Relaxed structures: Fm-3m TiN(100) on P63/mmc Na3P(0001)

12 cells of TiN(100) on 5 of Na3P(0001), with [001] along [1-100]; the film is strained by +0.2% and −3.5% in the plane and +0.8% along its normal. The learned potential PET-MAD placed the film on the substrate, for up to three pairs of terminations. DFT then relaxed up to 6 Å on each side of the interface, with the rest of the substrate held and the rest of the film rigid, and the same atoms of each slab alone.

The interface (72 N, 90 Na, 30 P and 72 Ti atoms), relaxed in r2SCAN+rVV10:
264
Lattice="0 8.4854 0 -12.2477 -4.2427 0 0 0 51.2" pbc="T T F"
Na -9.797 -2.825 6.788
Na -7.347 1.418 6.788
Na -2.448 1.418 6.788
Na -4.898 5.66 6.788
Na 0.001 5.66 6.788
P -7.35 -1.414 8.206
P -9.8 2.829 8.206
P -4.901 2.829 8.206
P -0.002 2.829 8.206
P -2.451 7.072 8.206
Na -9.797 0 8.273
Na -4.899 0 8.273
Na 0.001 0 8.273
Na -7.348 4.243 8.273
Na -2.449 4.243 8.273
Na -9.805 -2.831 9.719
Na -7.356 1.411 9.719
Na -2.457 1.411 9.719
Na -4.906 5.654 9.719
Na -0.007 5.654 9.719
Na -7.36 -1.415 11.109
Na -9.81 2.828 11.109
Na -4.911 2.828 11.109
Na -0.012 2.828 11.109
Na -2.461 7.071 11.109
P -9.798 -2.829 12.583
Na -9.798 0 12.583
Na -4.899 0 12.583
Na 0 0 12.583
P -7.349 1.414 12.583
P -2.45 1.414 12.583
Na -7.349 4.243 12.583
Na -2.45 4.243 12.583
P -4.899 5.657 12.583
P 0 5.657 12.583
Na -7.349 -1.414 14.054
Na -9.798 2.829 14.054
Na -4.899 2.829 14.054
Na 0 2.829 14.054
Na -2.45 7.071 14.054
Na -9.798 -2.829 15.479
Na -7.349 1.414 15.479
Na -2.45 1.414 15.479
Na -4.899 5.657 15.479
Na 0 5.657 15.479
P -7.349 -1.414 16.95
Na -9.798 0 16.95
Na -4.899 0 16.95
Na 0 0 16.95
P -9.798 2.829 16.95
P -4.899 2.829 16.95
P 0 2.829 16.95
Na -7.349 4.243 16.95
Na -2.45 4.243 16.95
P -2.45 7.071 16.95
Na -9.798 -2.829 18.421
Na -7.349 1.414 18.421
Na -2.45 1.414 18.421
Na -4.899 5.657 18.421
Na 0 5.657 18.421
Na -7.349 -1.414 19.846
Na -9.798 2.829 19.846
Na -4.899 2.829 19.846
Na 0 2.829 19.846
Na -2.45 7.071 19.846
P -9.798 -2.829 21.317
Na -9.798 0 21.317
Na -4.899 0 21.317
Na 0 0 21.317
P -7.349 1.414 21.317
P -2.45 1.414 21.317
Na -7.349 4.243 21.317
Na -2.45 4.243 21.317
P -4.899 5.657 21.317
P 0 5.657 21.317
Na -7.349 -1.414 22.788
Na -9.798 2.829 22.788
Na -4.899 2.829 22.788
Na 0 2.829 22.788
Na -2.45 7.071 22.788
Na -9.798 -2.829 24.213
Na -7.349 1.414 24.213
Na -2.45 1.414 24.213
Na -4.899 5.657 24.213
Na 0 5.657 24.213
P -7.349 -1.414 25.685
Na -9.798 0 25.685
Na -4.899 0 25.685
Na 0 0 25.685
P -9.798 2.829 25.685
P -4.899 2.829 25.685
P 0 2.829 25.685
Na -7.349 4.243 25.685
Na -2.45 4.243 25.685
P -2.45 7.071 25.685
Na -2.238 1.451 27.138
Na -4.897 5.617 27.124
Na -0.12 5.634 27.149
Na -9.663 -2.824 27.153
Na -7.584 1.457 27.154
Na -4.902 2.097 28.467
Na -11.942 -1.483 28.606
Na -7.188 -1.139 28.605
Na -10.148 2.817 28.598
Na -2.574 7.345 28.612
Na -7.226 4.183 29.202
Na -2.577 4.187 29.178
P -4.902 5.726 29.925
P -9.722 -2.875 30
P -2.507 1.467 30.049
P -0.086 5.618 29.993
P -7.282 1.452 30.065
Na -9.727 -0.015 30.524
Na -0.087 -0.021 30.575
Na -4.887 -0.057 30.838
Na -4.894 3.2 31.179
Na -7.281 -2.215 31.289
Na -9.176 3.192 31.284
Na -0.626 3.206 31.286
Na -2.529 6.232 31.294
N -11.039 -2.777 33.733
N -8.98 -0.65 33.682
N -4.898 -0.629 33.651
N -11.005 1.463 33.731
N -8.987 3.576 33.679
N -4.899 3.579 33.658
N -0.81 3.576 33.68
N -6.951 5.72 33.662
N -2.847 5.718 33.663
N -0.816 7.836 33.678
Ti -9.014 -2.775 33.833
N -6.936 1.473 33.775
N -2.861 1.474 33.773
Ti -4.899 5.729 33.792
Ti -0.783 5.72 33.835
Ti -11.012 -0.654 33.894
Ti -6.942 -0.596 33.892
Ti -2.855 -0.598 33.893
Ti -8.972 1.448 33.897
Ti -0.825 1.442 33.897
Ti -4.899 1.461 33.914
Ti -11.031 3.586 33.896
Ti -6.944 3.555 33.874
Ti -2.853 3.556 33.873
N -8.982 -2.778 35.849
N -4.899 5.715 35.824
N -0.816 5.711 35.849
Ti -11.022 -2.77 35.916
N -11.022 -0.655 35.872
Ti -8.98 -0.676 35.911
Ti -4.899 -0.682 35.901
N -6.939 -0.648 35.87
N -2.859 -0.649 35.869
Ti -11.023 1.459 35.916
N -8.981 1.467 35.878
Ti -6.939 1.475 35.934
N -4.899 1.471 35.884
Ti -2.858 1.482 35.934
N -0.816 1.464 35.878
N -11.022 3.586 35.871
Ti -8.98 3.606 35.901
N -6.94 3.591 35.858
Ti -4.898 3.624 35.892
N -2.857 3.592 35.858
Ti -0.816 3.602 35.901
Ti -6.941 5.713 35.874
Ti -2.856 5.706 35.874
Ti -0.817 7.815 35.911
Ti -4.898 5.713 37.947
N -11.021 -2.773 38.032
Ti -8.979 -2.778 37.96
Ti -11.023 -0.651 37.97
N -8.98 -0.656 38.028
N -4.898 -0.656 38.023
Ti -6.939 -0.644 37.967
Ti -2.857 -0.646 37.966
N -11.024 1.466 38.032
Ti -8.981 1.472 37.977
N -6.94 1.469 38.041
Ti -4.899 1.469 37.981
N -2.857 1.47 38.04
Ti -0.816 1.463 37.977
Ti -11.022 3.587 37.97
N -8.981 3.592 38.025
Ti -6.94 3.583 37.962
N -4.899 3.596 38.02
Ti -2.858 3.584 37.962
N -0.817 3.591 38.025
N -6.938 5.712 38.014
N -2.859 5.71 38.014
Ti -0.818 5.715 37.96
N -0.816 7.83 38.029
Ti -11.022 -2.773 40.141
N -8.98 -2.774 40.108
N -11.021 -0.653 40.108
Ti -8.981 -0.652 40.141
N -6.939 -0.653 40.108
Ti -4.898 -0.652 40.141
N -2.856 -0.653 40.108
Ti -11.022 1.47 40.141
N -8.98 1.469 40.108
Ti -6.939 1.47 40.141
N -4.897 1.469 40.108
Ti -2.857 1.47 40.141
N -0.815 1.469 40.108
N -11.021 3.59 40.108
Ti -8.981 3.591 40.141
N -6.939 3.59 40.108
Ti -4.898 3.591 40.141
N -2.856 3.59 40.108
Ti -0.816 3.591 40.141
Ti -6.939 5.712 40.141
N -4.897 5.711 40.108
Ti -2.857 5.712 40.141
N -0.815 5.711 40.108
Ti -0.816 7.834 40.141
Ti -8.983 -2.776 42.229
Ti -11.024 -0.655 42.229
Ti -6.942 -0.655 42.229
Ti -2.859 -0.655 42.229
Ti -8.983 1.467 42.229
Ti -4.9 1.467 42.229
Ti -0.818 1.467 42.229
Ti -11.024 3.588 42.229
Ti -6.942 3.588 42.229
Ti -2.859 3.588 42.229
Ti -4.9 5.71 42.229
Ti -0.818 5.71 42.229
N -11.023 -2.776 42.251
N -8.982 -0.655 42.251
N -4.899 -0.655 42.251
N -11.023 1.467 42.251
N -6.94 1.467 42.251
N -2.858 1.467 42.251
N -8.982 3.588 42.251
N -4.899 3.588 42.251
N -0.816 3.588 42.251
N -6.94 5.71 42.251
N -2.858 5.71 42.251
N -0.816 7.831 42.251
Ti -11.022 -2.776 44.249
Ti -8.981 -0.655 44.249
Ti -4.899 -0.655 44.249
Ti -11.022 1.466 44.249
Ti -6.94 1.466 44.249
Ti -2.857 1.466 44.249
Ti -8.981 3.588 44.249
Ti -4.899 3.587 44.249
Ti -0.816 3.587 44.249
Ti -6.94 5.709 44.249
Ti -2.857 5.709 44.249
Ti -0.816 7.83 44.249
N -8.981 -2.773 44.453
N -11.022 -0.652 44.453
N -6.939 -0.652 44.453
N -2.857 -0.652 44.453
N -8.981 1.469 44.453
N -4.898 1.469 44.453
N -0.815 1.469 44.453
N -11.022 3.591 44.453
N -6.939 3.591 44.453
N -2.857 3.591 44.453
N -4.898 5.712 44.453
N -0.815 5.712 44.453

The strained slab of Fm-3m TiN(100) alone (72 N and 72 Ti atoms), relaxed in r2SCAN+rVV10:
144
Lattice="0 8.4854 0 -12.2477 -4.2427 0 0 0 24" pbc="T T F"
N -11.023 -2.776 6.636
N -8.982 -0.655 6.636
N -4.899 -0.655 6.636
N -11.023 1.466 6.636
N -6.94 1.466 6.636
N -2.858 1.466 6.636
N -8.982 3.588 6.636
N -4.899 3.588 6.636
N -0.816 3.588 6.636
N -6.94 5.709 6.636
N -2.858 5.709 6.636
N -0.816 7.83 6.636
Ti -8.982 -2.777 6.82
Ti -11.023 -0.655 6.82
Ti -6.94 -0.655 6.82
Ti -2.858 -0.655 6.82
Ti -8.982 1.466 6.82
Ti -4.899 1.466 6.82
Ti -0.816 1.466 6.82
Ti -11.023 3.587 6.82
Ti -6.94 3.588 6.82
Ti -2.858 3.588 6.82
Ti -4.899 5.709 6.82
Ti -0.816 5.709 6.82
N -8.982 -2.776 8.802
N -11.023 -0.655 8.802
N -6.94 -0.655 8.802
N -2.858 -0.655 8.802
N -8.982 1.466 8.802
N -4.899 1.466 8.802
N -0.816 1.466 8.802
N -11.023 3.588 8.802
N -6.94 3.588 8.802
N -2.858 3.588 8.802
N -4.899 5.709 8.802
N -0.816 5.709 8.802
Ti -11.023 -2.776 8.855
Ti -8.982 -0.655 8.855
Ti -4.899 -0.655 8.855
Ti -11.023 1.466 8.855
Ti -6.94 1.466 8.855
Ti -2.858 1.466 8.855
Ti -8.982 3.588 8.855
Ti -4.899 3.588 8.855
Ti -0.816 3.588 8.855
Ti -6.94 5.709 8.856
Ti -2.858 5.709 8.856
Ti -0.816 7.83 8.855
Ti -8.982 -2.777 10.907
Ti -11.023 -0.655 10.907
Ti -6.941 -0.655 10.907
Ti -2.858 -0.655 10.907
Ti -8.982 1.466 10.907
Ti -4.899 1.466 10.907
Ti -0.817 1.466 10.907
Ti -11.023 3.587 10.907
Ti -6.94 3.588 10.907
Ti -2.858 3.588 10.907
Ti -4.899 5.709 10.907
Ti -0.817 5.709 10.907
N -11.023 -2.776 10.97
N -8.982 -0.655 10.97
N -4.899 -0.655 10.97
N -11.023 1.466 10.97
N -6.94 1.466 10.97
N -2.858 1.466 10.97
N -8.982 3.588 10.97
N -4.899 3.588 10.97
N -0.817 3.588 10.97
N -6.94 5.709 10.97
N -2.858 5.709 10.97
N -0.817 7.83 10.97
N -8.981 -2.777 13.05
N -11.022 -0.656 13.05
N -6.94 -0.656 13.05
N -2.857 -0.656 13.05
N -8.981 1.466 13.05
N -4.899 1.466 13.05
N -0.816 1.466 13.05
N -11.022 3.587 13.05
N -6.94 3.587 13.05
N -2.857 3.587 13.05
N -4.899 5.708 13.05
N -0.816 5.708 13.05
Ti -11.023 -2.776 13.083
Ti -8.982 -0.655 13.083
Ti -4.899 -0.655 13.083
Ti -11.023 1.467 13.083
Ti -6.941 1.467 13.083
Ti -2.858 1.467 13.083
Ti -8.982 3.588 13.083
Ti -4.899 3.588 13.083
Ti -0.817 3.588 13.083
Ti -6.941 5.709 13.083
Ti -2.858 5.709 13.083
Ti -0.817 7.831 13.083
N -11.024 -2.779 15.193
Ti -8.984 -2.779 15.171
Ti -11.025 -0.657 15.171
N -8.983 -0.657 15.193
Ti -6.943 -0.657 15.171
N -4.9 -0.657 15.193
Ti -2.86 -0.657 15.171
N -11.024 1.464 15.193
Ti -8.984 1.464 15.171
N -6.941 1.464 15.193
Ti -4.901 1.464 15.171
N -2.859 1.464 15.193
Ti -0.819 1.464 15.171
Ti -11.025 3.585 15.171
N -8.983 3.585 15.193
Ti -6.943 3.585 15.171
N -4.9 3.585 15.193
Ti -2.86 3.585 15.171
N -0.818 3.585 15.193
N -6.941 5.707 15.193
Ti -4.901 5.707 15.171
N -2.859 5.707 15.193
Ti -0.819 5.707 15.171
N -0.818 7.828 15.193
Ti -11.023 -2.779 17.191
Ti -8.982 -0.658 17.191
Ti -4.9 -0.658 17.191
Ti -11.023 1.463 17.191
Ti -6.941 1.463 17.191
Ti -2.858 1.463 17.191
Ti -8.982 3.585 17.191
Ti -4.9 3.585 17.191
Ti -0.817 3.585 17.191
Ti -6.941 5.706 17.191
Ti -2.858 5.706 17.191
Ti -0.817 7.827 17.191
N -8.982 -2.776 17.396
N -11.023 -0.655 17.396
N -6.94 -0.655 17.396
N -2.858 -0.655 17.396
N -8.982 1.466 17.396
N -4.899 1.466 17.396
N -0.816 1.466 17.396
N -11.023 3.588 17.396
N -6.94 3.588 17.396
N -2.858 3.588 17.396
N -4.899 5.709 17.396
N -0.816 5.709 17.396
